Relaxed structures from a DFT study of these cases:
- a 2-atom Al cluster on bare GaAs(110)
- a single Al adatom on bare GaAs(110)
- a 3-atom Al cluster on bare GaAs(110)
- a 4-atom Al cluster on bare GaAs(110)
- a 5-atom Al cluster on bare GaAs(110)
- a 6-atom Al cluster on bare GaAs(110)

They can include metastable forms and reference structures, such as a clean host or a free molecule. Learned potentials proposed many of the starting structures, and made any amorphous part.

A slab (Al3As30Ga30), relaxed in rev-vdW-DF2 with the first 24 atoms held:
63
Lattice="11.9803 0 0 0 11.2952 0 0 0 27" pbc="T T F"
As 1.997 1.584 2
As 5.99 1.584 2
As 9.984 1.584 2
As 1.997 7.231 2
As 5.99 7.231 2
As 9.984 7.231 2
Ga 0 0.396 2.671
Ga 3.993 0.396 2.671
Ga 7.987 0.396 2.671
Ga 0 6.044 2.671
Ga 3.993 6.044 2.671
Ga 7.987 6.044 2.671
Ga 1.997 2.787 4.159
Ga 5.99 2.787 4.159
Ga 9.984 2.787 4.159
As 0 4.21 4.238
As 3.993 4.21 4.238
As 7.987 4.21 4.238
Ga 1.997 8.434 4.159
Ga 5.99 8.434 4.159
Ga 9.984 8.434 4.159
As 0 9.858 4.238
As 3.993 9.858 4.238
As 7.987 9.858 4.238
Ga 3.963 0.036 6.23
As 1.98 6.964 6.157
As 9.958 1.417 6.284
As 1.973 1.47 6.284
As 5.982 1.456 6.297
Ga 4.042 5.621 6.275
Ga 8.027 5.631 6.295
Ga 11.92 5.587 6.283
As 6.022 7.099 6.3
As 9.993 7.131 6.303
Ga 7.963 11.264 6.3
Ga 11.975 11.281 6.297
Ga 1.946 8.316 8.159
As 3.966 9.872 8.193
As 11.958 4.104 8.279
As 3.984 4.236 8.321
As 8.046 4.225 8.336
Ga 6.02 2.826 8.394
Ga 5.97 8.456 8.415
Ga 10.02 8.481 8.431
As 0.066 9.943 8.373
As 7.984 9.928 8.405
Ga 10.006 2.61 8.473
Ga 2.035 2.702 8.468
Ga 11.671 5.888 9.874
Ga 3.913 6.061 9.933
Ga 7.873 6.13 9.91
Al 2.452 10.55 9.996
Ga 8.132 0.475 10.072
As 1.741 7.097 10.383
As 2.144 1.604 10.65
As 10.191 1.535 10.75
As 6.348 2.014 10.702
As 9.893 7.312 10.675
As 5.782 7.412 10.716
Ga 11.969 11.085 10.754
Ga 4.601 0.385 10.925
Al 4.009 9.311 11.862
Al 1.435 9.107 11.985

A slab (Al4As30Ga30), relaxed in r2SCAN+rVV10 with the first 24 atoms held:
64
Lattice="11.9803 0 0 0 11.2952 0 0 0 27" pbc="T T F"
As 1.997 1.584 2
As 5.99 1.584 2
As 9.984 1.584 2
As 1.997 7.231 2
As 5.99 7.231 2
As 9.984 7.231 2
Ga 0 0.396 2.671
Ga 3.993 0.396 2.671
Ga 7.987 0.396 2.671
Ga 0 6.044 2.671
Ga 3.993 6.044 2.671
Ga 7.987 6.044 2.671
Ga 1.997 2.787 4.159
Ga 5.99 2.787 4.159
Ga 9.984 2.787 4.159
As 0 4.21 4.238
As 3.993 4.21 4.238
As 7.987 4.21 4.238
Ga 1.997 8.434 4.159
Ga 5.99 8.434 4.159
Ga 9.984 8.434 4.159
As 0 9.858 4.238
As 3.993 9.858 4.238
As 7.987 9.858 4.238
Ga 4.01 0.016 6.244
Ga 7.972 0.017 6.244
Ga 0.002 0.065 6.192
As 2.007 1.466 6.239
As 9.977 1.466 6.238
Ga 0 5.656 6.218
As 2.042 7.004 6.181
As 9.939 7.004 6.181
As 5.99 7.078 6.247
As 5.991 1.458 6.266
Ga 4.047 5.577 6.27
Ga 7.933 5.576 6.27
As 0.001 9.767 8.012
Ga 2.077 8.479 8.101
Ga 9.904 8.48 8.102
Ga 1.96 2.82 8.318
Ga 10.025 2.821 8.315
As 4.044 4.134 8.306
As 7.939 4.134 8.304
As 0.001 4.317 8.271
Ga 5.99 8.535 8.251
As 3.994 9.963 8.255
As 7.987 9.965 8.256
Ga 5.994 2.53 8.532
Ga 4.109 6.043 9.767
Ga 7.867 6.043 9.767
Ga 11.979 6.181 9.811
Ga 0.003 10.927 10.079
As 1.893 1.402 10.28
As 10.088 1.401 10.277
As 2.077 7.294 10.343
As 9.901 7.294 10.342
As 5.988 7.343 10.475
Ga 3.952 11.142 10.486
Ga 8.029 11.143 10.487
As 5.991 1.289 10.684
Al 2.202 9.592 11.568
Al 9.78 9.594 11.569
Al 11.978 1.373 11.929
Al 0 10.17 12.724

A slab (Al4As30Ga30), relaxed in r2SCAN+rVV10 with the first 24 atoms held:
64
Lattice="11.9803 0 0 0 11.2952 0 0 0 27" pbc="T T F"
As 1.997 1.584 2
As 5.99 1.584 2
As 9.984 1.584 2
As 1.997 7.231 2
As 5.99 7.231 2
As 9.984 7.231 2
Ga 0 0.396 2.671
Ga 3.993 0.396 2.671
Ga 7.987 0.396 2.671
Ga 0 6.044 2.671
Ga 3.993 6.044 2.671
Ga 7.987 6.044 2.671
Ga 1.997 2.787 4.159
Ga 5.99 2.787 4.159
Ga 9.984 2.787 4.159
As 0 4.21 4.238
As 3.993 4.21 4.238
As 7.987 4.21 4.238
Ga 1.997 8.434 4.159
Ga 5.99 8.434 4.159
Ga 9.984 8.434 4.159
As 0 9.858 4.238
As 3.993 9.858 4.238
As 7.987 9.858 4.238
As 1.997 6.957 6.104
Ga 0.022 0.024 6.231
Ga 3.971 0.025 6.23
As 6.004 1.418 6.23
As 9.97 1.418 6.23
As 1.996 1.457 6.235
Ga 4.033 5.605 6.24
Ga 11.941 5.605 6.24
As 5.992 7.095 6.246
As 9.982 7.094 6.246
Ga 7.987 5.642 6.275
Ga 7.987 11.271 6.252
Ga 1.998 8.326 8.056
Ga 6.126 2.856 8.231
Ga 9.848 2.855 8.232
As 4.018 4.108 8.193
As 11.956 4.107 8.193
As 0.065 9.918 8.245
As 3.929 9.92 8.245
As 7.987 4.425 8.349
Ga 5.952 8.481 8.296
Ga 10.021 8.48 8.296
As 7.987 9.919 8.328
Ga 1.997 2.648 8.402
Ga 4.133 5.921 9.727
Ga 11.84 5.92 9.727
Ga 7.986 0.542 9.869
As 1.996 6.906 10.139
Al 1.995 10.28 10.136
Ga 4.396 0.175 10.486
Ga 11.574 0.173 10.489
As 6.086 1.861 10.469
As 9.887 1.86 10.469
As 5.892 7.341 10.492
As 10.08 7.339 10.492
As 1.997 1.433 10.556
Ga 7.986 5.355 10.949
Al 4.295 9.108 11.368
Al 11.678 9.105 11.37
Al 1.997 8.426 12.13

A slab (Al4As30Ga30), relaxed in PBEsol with the first 24 atoms held:
64
Lattice="11.9803 0 0 0 11.2952 0 0 0 27" pbc="T T F"
As 1.997 1.584 2
As 5.99 1.584 2
As 9.984 1.584 2
As 1.997 7.231 2
As 5.99 7.231 2
As 9.984 7.231 2
Ga 0 0.396 2.671
Ga 3.993 0.396 2.671
Ga 7.987 0.396 2.671
Ga 0 6.044 2.671
Ga 3.993 6.044 2.671
Ga 7.987 6.044 2.671
Ga 1.997 2.787 4.159
Ga 5.99 2.787 4.159
Ga 9.984 2.787 4.159
As 0 4.21 4.238
As 3.993 4.21 4.238
As 7.987 4.21 4.238
Ga 1.997 8.434 4.159
Ga 5.99 8.434 4.159
Ga 9.984 8.434 4.159
As 0 9.858 4.238
As 3.993 9.858 4.238
As 7.987 9.858 4.238
Ga 4.009 0.019 6.243
Ga 7.971 0.019 6.243
Ga 0 0.071 6.191
As 2.008 1.472 6.244
As 9.972 1.472 6.244
Ga 0 5.66 6.221
As 2.045 7.008 6.185
As 9.935 7.008 6.185
As 5.99 1.465 6.272
Ga 4.049 5.578 6.274
Ga 7.93 5.578 6.274
As 5.99 7.086 6.252
As 0 9.755 8.002
Ga 2.083 8.475 8.12
Ga 9.897 8.475 8.12
Ga 1.958 2.819 8.331
Ga 10.023 2.819 8.331
As 4.046 4.134 8.31
As 7.935 4.134 8.31
As 0 4.318 8.277
Ga 5.99 8.537 8.258
As 3.994 9.977 8.267
As 7.985 9.977 8.267
Ga 5.99 2.531 8.541
Ga 4.119 6.063 9.756
Ga 7.86 6.063 9.756
Ga -0.001 6.205 9.798
Ga 0.001 10.898 10.086
As 1.882 1.376 10.286
As 10.098 1.376 10.286
As 2.083 7.304 10.366
As 9.897 7.305 10.367
As 5.99 7.374 10.493
Ga 3.97 11.159 10.488
Ga 8.01 11.159 10.488
As 5.99 1.317 10.71
Al 2.186 9.631 11.53
Al 9.795 9.632 11.53
Al -0.001 1.355 11.956
Al 0 10.151 12.755

A slab (Al4As30Ga30), relaxed in rev-vdW-DF2 with the first 24 atoms held:
64
Lattice="11.9803 0 0 0 11.2952 0 0 0 27" pbc="T T F"
As 1.997 1.584 2
As 5.99 1.584 2
As 9.984 1.584 2
As 1.997 7.231 2
As 5.99 7.231 2
As 9.984 7.231 2
Ga 0 0.396 2.671
Ga 3.993 0.396 2.671
Ga 7.987 0.396 2.671
Ga 0 6.044 2.671
Ga 3.993 6.044 2.671
Ga 7.987 6.044 2.671
Ga 1.997 2.787 4.159
Ga 5.99 2.787 4.159
Ga 9.984 2.787 4.159
As 0 4.21 4.238
As 3.993 4.21 4.238
As 7.987 4.21 4.238
Ga 1.997 8.434 4.159
Ga 5.99 8.434 4.159
Ga 9.984 8.434 4.159
As 0 9.858 4.238
As 3.993 9.858 4.238
As 7.987 9.858 4.238
Ga 0 0.054 6.236
As 2.044 7.02 6.227
As 9.936 7.02 6.227
As 2.01 1.471 6.277
As 5.99 1.464 6.311
As 9.97 1.471 6.277
Ga 4.05 5.572 6.31
Ga 7.93 5.571 6.31
Ga 0 5.654 6.256
As 5.99 7.095 6.292
Ga 4.01 11.292 6.292
Ga 7.969 11.292 6.292
As 0 9.778 8.11
Ga 2.08 8.466 8.205
Ga 9.899 8.466 8.206
As 0 4.313 8.331
Ga 5.99 8.522 8.347
Ga 1.96 2.801 8.402
Ga 10.021 2.801 8.402
As 4.05 4.132 8.37
As 7.931 4.132 8.37
As 3.995 9.983 8.364
As 7.985 9.983 8.364
Ga 5.99 2.51 8.623
Ga 4.124 6.024 9.9
Ga 7.856 6.024 9.9
Ga -0.001 6.154 9.937
Ga 0.001 10.914 10.224
As 1.902 1.416 10.42
As 10.078 1.415 10.42
As 2.08 7.287 10.489
As 9.9 7.287 10.489
As 5.99 7.371 10.634
Ga 3.97 11.139 10.644
Ga 8.011 11.139 10.644
As 5.99 1.335 10.841
Al 2.184 9.596 11.71
Al 9.797 9.597 11.71
Al -0.001 1.433 12.079
Al 0 10.21 12.916

A slab (Al4As30Ga30), relaxed in PBEsol with the first 24 atoms held:
64
Lattice="11.9803 0 0 0 11.2952 0 0 0 27" pbc="T T F"
As 1.997 1.584 2
As 5.99 1.584 2
As 9.984 1.584 2
As 1.997 7.231 2
As 5.99 7.231 2
As 9.984 7.231 2
Ga 0 0.396 2.671
Ga 3.993 0.396 2.671
Ga 7.987 0.396 2.671
Ga 0 6.044 2.671
Ga 3.993 6.044 2.671
Ga 7.987 6.044 2.671
Ga 1.997 2.787 4.159
Ga 5.99 2.787 4.159
Ga 9.984 2.787 4.159
As 0 4.21 4.238
As 3.993 4.21 4.238
As 7.987 4.21 4.238
Ga 1.997 8.434 4.159
Ga 5.99 8.434 4.159
Ga 9.984 8.434 4.159
As 0 9.858 4.238
As 3.993 9.858 4.238
As 7.987 9.858 4.238
As 1.997 6.94 6.088
Ga 0.024 0.024 6.235
Ga 3.97 0.024 6.235
As 6.002 1.422 6.235
As 9.972 1.422 6.235
As 1.997 1.464 6.243
Ga 4.04 5.603 6.246
Ga 11.934 5.603 6.246
Ga 7.987 5.652 6.268
As 5.991 7.104 6.251
As 9.983 7.104 6.251
Ga 7.987 11.272 6.258
Ga 1.997 8.316 8.035
Ga 6.131 2.858 8.237
Ga 9.843 2.858 8.237
As 4.015 4.107 8.202
As 11.959 4.106 8.202
As 7.987 4.437 8.347
Ga 5.95 8.482 8.312
Ga 10.024 8.482 8.312
As 0.073 9.922 8.263
As 3.921 9.922 8.263
As 7.987 9.931 8.344
Ga 1.997 2.643 8.42
Ga 4.125 5.952 9.713
Ga 11.848 5.951 9.713
Ga 7.987 0.568 9.877
Al 1.998 10.28 10.121
As 1.996 6.97 10.158
Ga 4.404 0.216 10.512
Ga 11.571 0.216 10.512
As 6.103 1.914 10.502
As 9.872 1.914 10.502
As 5.915 7.331 10.509
As 10.059 7.331 10.509
As 1.997 1.442 10.581
Ga 7.987 5.33 10.931
Al 4.28 9.104 11.286
Al 11.694 9.103 11.285
Al 1.997 8.471 12.188

A slab (Al4As30Ga30), relaxed in rev-vdW-DF2 with the first 24 atoms held:
64
Lattice="11.9803 0 0 0 11.2952 0 0 0 27" pbc="T T F"
As 1.997 1.584 2
As 5.99 1.584 2
As 9.984 1.584 2
As 1.997 7.231 2
As 5.99 7.231 2
As 9.984 7.231 2
Ga 0 0.396 2.671
Ga 3.993 0.396 2.671
Ga 7.987 0.396 2.671
Ga 0 6.044 2.671
Ga 3.993 6.044 2.671
Ga 7.987 6.044 2.671
Ga 1.997 2.787 4.159
Ga 5.99 2.787 4.159
Ga 9.984 2.787 4.159
As 0 4.21 4.238
As 3.993 4.21 4.238
As 7.987 4.21 4.238
Ga 1.997 8.434 4.159
Ga 5.99 8.434 4.159
Ga 9.984 8.434 4.159
As 0 9.858 4.238
As 3.993 9.858 4.238
As 7.987 9.858 4.238
As 1.997 6.97 6.143
Ga 0.028 0.002 6.284
Ga 3.965 0.002 6.284
As 6.003 1.416 6.266
As 9.971 1.415 6.266
As 1.997 1.467 6.285
Ga 4.036 5.602 6.279
Ga 7.987 5.642 6.312
Ga 11.937 5.602 6.279
As 5.992 7.117 6.293
As 9.982 7.117 6.293
Ga 7.987 11.25 6.301
Ga 1.996 8.301 8.156
Ga 6.134 2.845 8.295
Ga 9.839 2.845 8.295
As 4.014 4.104 8.256
As 11.959 4.104 8.255
As 7.987 4.446 8.425
Ga 5.951 8.471 8.402
Ga 10.022 8.471 8.402
As 0.065 9.938 8.367
As 3.927 9.937 8.367
As 7.986 9.942 8.432
Ga 1.997 2.619 8.508
Ga 4.155 5.893 9.86
Ga 11.819 5.893 9.86
Ga 7.986 0.578 10.021
As 1.997 6.896 10.291
Al 1.996 10.286 10.257
As 6.088 1.952 10.613
As 9.885 1.952 10.613
As 5.941 7.325 10.635
As 10.034 7.324 10.636
Ga 4.426 0.203 10.66
Ga 11.547 0.204 10.66
As 1.997 1.456 10.718
Ga 7.988 5.217 11.106
Al 4.31 9.087 11.485
Al 11.664 9.088 11.485
Al 1.997 8.438 12.3

A slab (Al5As30Ga30, net moment 1 μB), relaxed in r2SCAN+rVV10 with the first 24 atoms held:
65
Lattice="11.9803 0 0 0 11.2952 0 0 0 27" pbc="T T F"
As 1.997 1.584 2
As 5.99 1.584 2
As 9.984 1.584 2
As 1.997 7.231 2
As 5.99 7.231 2
As 9.984 7.231 2
Ga 0 0.396 2.671
Ga 3.993 0.396 2.671
Ga 7.987 0.396 2.671
Ga 0 6.044 2.671
Ga 3.993 6.044 2.671
Ga 7.987 6.044 2.671
Ga 1.997 2.787 4.159
Ga 5.99 2.787 4.159
Ga 9.984 2.787 4.159
As 0 4.21 4.238
As 3.993 4.21 4.238
As 7.987 4.21 4.238
Ga 1.997 8.434 4.159
Ga 5.99 8.434 4.159
Ga 9.984 8.434 4.159
As 0 9.858 4.238
As 3.993 9.858 4.238
As 7.987 9.858 4.238
Ga 4.013 0.016 6.203
As 1.976 1.374 6.186
As 6.024 1.388 6.201
As 9.99 1.427 6.239
Ga 4.006 5.685 6.213
Ga 7.997 5.655 6.242
Ga 11.954 5.66 6.239
As 1.988 7.083 6.21
As 6.001 7.103 6.253
As 9.983 7.098 6.262
Ga 8.028 11.234 6.278
Ga 11.94 11.246 6.26
Ga 1.946 2.831 8.127
As 3.971 4.205 8.148
Ga 5.999 2.79 8.193
Ga 9.99 2.867 8.247
As 7.972 4.239 8.206
As 0.011 4.309 8.247
Ga 2.054 8.545 8.175
As 4.016 9.996 8.228
Ga 5.945 8.474 8.323
As 8.047 9.763 8.305
As 11.932 9.83 8.3
Ga 10.007 8.192 8.508
Ga 8.077 0.362 9.779
Ga 11.862 0.448 9.787
Ga 3.911 5.707 10.048
As 5.986 1.45 10.338
As 1.945 1.643 10.31
As 6.029 6.995 10.32
As 2.038 7.328 10.285
Ga 3.853 0.035 10.35
Ga 8.03 5.361 10.414
Ga 0.06 5.575 10.444
As 9.944 1.69 10.472
As 9.972 6.93 10.665
Al 1.861 3.957 11.411
Al 6.397 3.671 11.472
Al 3.481 9.093 11.514
Al 4.615 7.066 12.444
Al 4.194 4.523 12.478

A slab (Al5As30Ga30, net moment 1 μB), relaxed in r2SCAN+rVV10 with the first 24 atoms held:
65
Lattice="11.9803 0 0 0 11.2952 0 0 0 27" pbc="T T F"
As 1.997 1.584 2
As 5.99 1.584 2
As 9.984 1.584 2
As 1.997 7.231 2
As 5.99 7.231 2
As 9.984 7.231 2
Ga 0 0.396 2.671
Ga 3.993 0.396 2.671
Ga 7.987 0.396 2.671
Ga 0 6.044 2.671
Ga 3.993 6.044 2.671
Ga 7.987 6.044 2.671
Ga 1.997 2.787 4.159
Ga 5.99 2.787 4.159
Ga 9.984 2.787 4.159
As 0 4.21 4.238
As 3.993 4.21 4.238
As 7.987 4.21 4.238
Ga 1.997 8.434 4.159
Ga 5.99 8.434 4.159
Ga 9.984 8.434 4.159
As 0 9.858 4.238
As 3.993 9.858 4.238
As 7.987 9.858 4.238
Ga 3.945 0.032 6.205
Ga 8.036 0.04 6.198
As 5.986 1.383 6.172
Ga 8.002 5.641 6.225
As 5.986 7.038 6.198
As 2.002 7.059 6.23
As 10.003 7.05 6.221
As 1.95 1.458 6.258
As 10.033 1.466 6.253
Ga 0.011 5.618 6.278
Ga 3.986 5.611 6.265
Ga 11.972 11.253 6.277
Ga 5.992 8.574 8.083
Ga 5.994 2.678 8.224
As 4.009 4.164 8.244
As 7.963 4.16 8.152
Ga 2.059 8.48 8.224
As 8.002 9.939 8.163
As 3.999 9.971 8.206
Ga 9.902 8.412 8.253
As 11.962 9.826 8.321
Ga 1.999 2.773 8.377
Ga 9.975 2.774 8.374
As 11.978 4.315 8.388
Ga 11.976 0.427 9.88
Ga 11.975 6.176 10.053
Ga 7.842 5.46 10.206
Ga 4.052 5.557 10.242
As 6.046 7.235 10.194
As 6.05 1.259 10.298
Ga 8.178 11.147 10.319
As 9.703 7.128 10.443
As 2.221 7.254 10.393
Ga 3.795 11.237 10.363
As 9.945 1.546 10.505
As 1.996 1.592 10.522
Al 6.461 3.429 11.334
Al 8.017 8.895 11.536
Al 3.931 8.977 11.56
Al 5.44 5.474 12.395
Al 5.979 7.957 12.774

A slab (Al5As30Ga30, net moment 1 μB), relaxed in r2SCAN+rVV10 with the first 24 atoms held:
65
Lattice="11.9803 0 0 0 11.2952 0 0 0 27" pbc="T T F"
As 1.997 1.584 2
As 5.99 1.584 2
As 9.984 1.584 2
As 1.997 7.231 2
As 5.99 7.231 2
As 9.984 7.231 2
Ga 0 0.396 2.671
Ga 3.993 0.396 2.671
Ga 7.987 0.396 2.671
Ga 0 6.044 2.671
Ga 3.993 6.044 2.671
Ga 7.987 6.044 2.671
Ga 1.997 2.787 4.159
Ga 5.99 2.787 4.159
Ga 9.984 2.787 4.159
As 0 4.21 4.238
As 3.993 4.21 4.238
As 7.987 4.21 4.238
Ga 1.997 8.434 4.159
Ga 5.99 8.434 4.159
Ga 9.984 8.434 4.159
As 0 9.858 4.238
As 3.993 9.858 4.238
As 7.987 9.858 4.238
Ga 0.014 0.005 6.245
Ga 3.971 0.003 6.246
Ga 7.994 0.033 6.219
As 5.98 1.431 6.204
As 9.995 1.449 6.238
Ga 7.997 5.684 6.187
As 5.956 7.025 6.19
As 10.024 7.029 6.192
As 2.002 7.08 6.241
As 1.996 1.449 6.269
Ga 0.051 5.587 6.275
Ga 3.946 5.591 6.267
Ga 5.959 8.462 8.148
As 7.983 9.834 8.133
Ga 6.034 2.86 8.195
As 7.978 4.356 8.201
Ga 9.997 8.431 8.177
As 11.961 9.897 8.219
Ga 9.924 2.863 8.266
As 0.05 4.137 8.311
As 3.938 4.163 8.305
Ga 2.009 8.522 8.252
As 4.019 9.946 8.256
Ga 2.004 2.538 8.521
Ga 0.074 6.035 9.795
Ga 3.872 6.071 9.795
As 6.063 1.557 10.248
Ga 7.913 11.123 10.187
As 9.946 1.401 10.252
Ga 7.891 5.674 10.328
As 5.943 7.252 10.331
As 9.961 7.143 10.351
Ga 11.964 11.072 10.411
As 1.964 7.339 10.474
Ga 4.033 11.152 10.478
As 1.981 1.27 10.678
Al 7.564 3.303 11.312
Al 10.242 9.425 11.489
Al 5.773 9.522 11.544
Al 8.625 1.196 12.378
Al 8.017 9.962 12.668

A slab (Al5As30Ga30, net moment 1 μB), relaxed in r2SCAN+rVV10 with the first 24 atoms held:
65
Lattice="11.9803 0 0 0 11.2952 0 0 0 27" pbc="T T F"
As 1.997 1.584 2
As 5.99 1.584 2
As 9.984 1.584 2
As 1.997 7.231 2
As 5.99 7.231 2
As 9.984 7.231 2
Ga 0 0.396 2.671
Ga 3.993 0.396 2.671
Ga 7.987 0.396 2.671
Ga 0 6.044 2.671
Ga 3.993 6.044 2.671
Ga 7.987 6.044 2.671
Ga 1.997 2.787 4.159
Ga 5.99 2.787 4.159
Ga 9.984 2.787 4.159
As 0 4.21 4.238
As 3.993 4.21 4.238
As 7.987 4.21 4.238
Ga 1.997 8.434 4.159
Ga 5.99 8.434 4.159
Ga 9.984 8.434 4.159
As 0 9.858 4.238
As 3.993 9.858 4.238
As 7.987 9.858 4.238
Ga 0.017 0.003 6.248
Ga 3.974 0.004 6.247
Ga 7.985 0.033 6.216
As 5.98 1.44 6.229
As 9.991 1.438 6.226
Ga 7.986 5.704 6.164
As 5.942 7.027 6.184
As 10.03 7.027 6.184
As 1.995 1.447 6.269
Ga 0.051 5.581 6.277
Ga 3.941 5.58 6.278
As 1.996 7.086 6.257
As 7.986 9.807 8.107
Ga 6.07 2.856 8.248
Ga 9.908 2.855 8.242
As 7.989 4.383 8.169
Ga 5.954 8.441 8.157
Ga 10.02 8.444 8.156
As 0.046 4.13 8.313
As 3.95 4.127 8.314
Ga 1.996 8.542 8.27
As 4.023 9.943 8.255
As 11.951 9.945 8.258
Ga 1.996 2.529 8.523
Ga 0.107 6.036 9.791
Ga 3.888 6.034 9.789
Ga 7.993 11.074 10.162
As 6.13 1.505 10.322
As 9.845 1.512 10.318
Ga 7.992 5.679 10.319
As 5.965 7.181 10.327
As 10.011 7.189 10.326
As 1.998 7.327 10.476
Ga 4.032 11.126 10.481
Ga 11.943 11.132 10.485
As 1.999 1.288 10.694
Al 8.01 3.259 11.137
Al 5.741 9.44 11.509
Al 10.239 9.444 11.519
Al 7.939 1.073 12.457
Al 7.988 9.789 12.646

A slab (Al5As30Ga30, net moment 1 μB), relaxed in r2SCAN+rVV10 with the first 24 atoms held:
65
Lattice="11.9803 0 0 0 11.2952 0 0 0 27" pbc="T T F"
As 1.997 1.584 2
As 5.99 1.584 2
As 9.984 1.584 2
As 1.997 7.231 2
As 5.99 7.231 2
As 9.984 7.231 2
Ga 0 0.396 2.671
Ga 3.993 0.396 2.671
Ga 7.987 0.396 2.671
Ga 0 6.044 2.671
Ga 3.993 6.044 2.671
Ga 7.987 6.044 2.671
Ga 1.997 2.787 4.159
Ga 5.99 2.787 4.159
Ga 9.984 2.787 4.159
As 0 4.21 4.238
As 3.993 4.21 4.238
As 7.987 4.21 4.238
Ga 1.997 8.434 4.159
Ga 5.99 8.434 4.159
Ga 9.984 8.434 4.159
As 0 9.858 4.238
As 3.993 9.858 4.238
As 7.987 9.858 4.238
Ga 11.965 0.031 6.202
As 2.001 1.428 6.206
As 9.954 1.426 6.213
Ga 0.015 5.668 6.207
As 2.042 7.045 6.207
As 9.971 7.029 6.186
Ga 7.954 11.29 6.245
As 5.967 1.448 6.27
Ga 4.043 5.614 6.265
Ga 7.967 5.61 6.259
As 5.997 7.093 6.255
Ga 3.989 11.277 6.265
As 11.941 9.816 8.101
Ga 1.962 2.86 8.191
As 11.977 4.306 8.194
Ga 1.927 8.404 8.235
Ga 9.936 8.396 8.196
As 8.01 9.905 8.228
Ga 10.081 2.784 8.251
As 4.016 4.231 8.323
As 8.01 4.175 8.286
Ga 5.995 8.515 8.294
As 3.937 9.889 8.317
Ga 6.039 2.701 8.43
Ga 7.835 6.046 9.808
Ga 4.167 0.454 9.919
Ga 3.967 6.122 9.885
Ga 0.216 11.18 10.074
As 10.208 1.451 10.329
As 1.998 1.589 10.277
Ga 11.922 5.407 10.421
As 9.939 7.12 10.359
As 1.776 7.167 10.404
Ga 8.166 11.105 10.401
As 5.941 7.338 10.509
As 6.229 1.456 10.597
Al 0.07 2.998 11.59
Al 9.719 9.374 11.623
Al 0.702 9.18 11.753
Al 11.6 0.704 12.664
Al 11.242 9.65 13.732

A slab (Al5As30Ga30, net moment 1 μB), relaxed in PBEsol with the first 24 atoms held:
65
Lattice="11.9803 0 0 0 11.2952 0 0 0 27" pbc="T T F"
As 1.997 1.584 2
As 5.99 1.584 2
As 9.984 1.584 2
As 1.997 7.231 2
As 5.99 7.231 2
As 9.984 7.231 2
Ga 0 0.396 2.671
Ga 3.993 0.396 2.671
Ga 7.987 0.396 2.671
Ga 0 6.044 2.671
Ga 3.993 6.044 2.671
Ga 7.987 6.044 2.671
Ga 1.997 2.787 4.159
Ga 5.99 2.787 4.159
Ga 9.984 2.787 4.159
As 0 4.21 4.238
As 3.993 4.21 4.238
As 7.987 4.21 4.238
Ga 1.997 8.434 4.159
Ga 5.99 8.434 4.159
Ga 9.984 8.434 4.159
As 0 9.858 4.238
As 3.993 9.858 4.238
As 7.987 9.858 4.238
Ga 0.013 0.008 6.245
Ga 3.97 0.007 6.246
Ga 7.988 0.038 6.218
As 5.975 1.44 6.212
As 9.991 1.452 6.242
Ga 7.995 5.698 6.176
As 5.948 7.029 6.193
As 10.031 7.034 6.196
As 1.993 1.458 6.277
Ga 0.051 5.585 6.282
Ga 3.942 5.588 6.276
As 2.001 7.087 6.251
As 7.987 9.821 8.122
Ga 6.043 2.854 8.224
As 7.976 4.376 8.199
Ga 5.96 8.447 8.172
Ga 10.007 8.427 8.195
As 11.963 9.913 8.237
Ga 9.907 2.867 8.273
As 0.046 4.139 8.323
As 3.942 4.157 8.319
Ga 2.011 8.529 8.267
As 4.027 9.952 8.264
Ga 1.999 2.545 8.532
Ga 0.088 6.061 9.792
Ga 3.873 6.084 9.791
Ga 7.922 11.088 10.19
As 9.897 1.421 10.291
As 6.085 1.525 10.274
Ga 7.927 5.677 10.338
As 5.954 7.236 10.363
As 9.973 7.171 10.379
Ga 11.972 11.119 10.413
As 1.975 7.367 10.494
Ga 4.031 11.185 10.463
As 1.983 1.306 10.706
Al 7.712 3.261 11.241
Al 10.205 9.508 11.436
Al 5.782 9.55 11.487
Al 8.531 1.133 12.452
Al 8.004 9.871 12.71

A slab (Al5As30Ga30, net moment 1 μB), relaxed in rev-vdW-DF2 with the first 24 atoms held:
65
Lattice="11.9803 0 0 0 11.2952 0 0 0 27" pbc="T T F"
As 1.997 1.584 2
As 5.99 1.584 2
As 9.984 1.584 2
As 1.997 7.231 2
As 5.99 7.231 2
As 9.984 7.231 2
Ga 0 0.396 2.671
Ga 3.993 0.396 2.671
Ga 7.987 0.396 2.671
Ga 0 6.044 2.671
Ga 3.993 6.044 2.671
Ga 7.987 6.044 2.671
Ga 1.997 2.787 4.159
Ga 5.99 2.787 4.159
Ga 9.984 2.787 4.159
As 0 4.21 4.238
As 3.993 4.21 4.238
As 7.987 4.21 4.238
Ga 1.997 8.434 4.159
Ga 5.99 8.434 4.159
Ga 9.984 8.434 4.159
As 0 9.858 4.238
As 3.993 9.858 4.238
As 7.987 9.858 4.238
As 5.971 1.44 6.244
Ga 7.997 5.677 6.229
As 5.951 7.037 6.233
As 10.027 7.043 6.236
Ga 7.989 0.023 6.262
As 1.991 1.459 6.315
As 9.991 1.457 6.279
Ga 0.052 5.579 6.317
Ga 3.94 5.583 6.309
As 2.001 7.097 6.288
Ga 0.011 11.284 6.293
Ga 3.966 11.283 6.292
Ga 5.955 8.45 8.242
As 7.984 9.843 8.221
Ga 6.04 2.845 8.284
As 7.978 4.372 8.289
Ga 9.998 8.417 8.274
Ga 2.01 8.513 8.349
As 11.961 9.912 8.326
Ga 9.912 2.852 8.351
As 0.055 4.132 8.379
As 3.935 4.162 8.378
As 4.02 9.965 8.358
Ga 2.003 2.521 8.613
Ga 0.09 6.015 9.927
Ga 3.863 6.057 9.928
Ga 7.912 11.101 10.331
As 9.939 1.418 10.399
As 6.052 1.557 10.375
Ga 7.895 5.657 10.462
As 9.96 7.141 10.485
As 5.947 7.249 10.466
Ga 11.973 11.087 10.549
As 1.964 7.367 10.63
Ga 4.023 11.154 10.625
As 1.978 1.316 10.837
Al 7.561 3.293 11.48
Al 10.234 9.43 11.62
Al 5.787 9.522 11.684
Al 8.636 1.202 12.572
Al 8.026 9.94 12.866
